Relaxed crystal structures

BaZn2P2 (Pnma), relaxed in r2SCAN:
{"group": "Pnma", "cell": {"a": 9.753, "b": 4.116, "c": 10.553}, "sites": [["Ba", "4c", 0.2469, 0.25, 0.3276], ["Zn", "4c", 0.0472, 0.25, 0.6173], ["Zn", "4c", 0.0996, 0.25, 0.0517], ["P", "4c", 0.4799, 0.25, 0.6582], ["P", "4c", 0.351, 0.25, 0.0413]]}
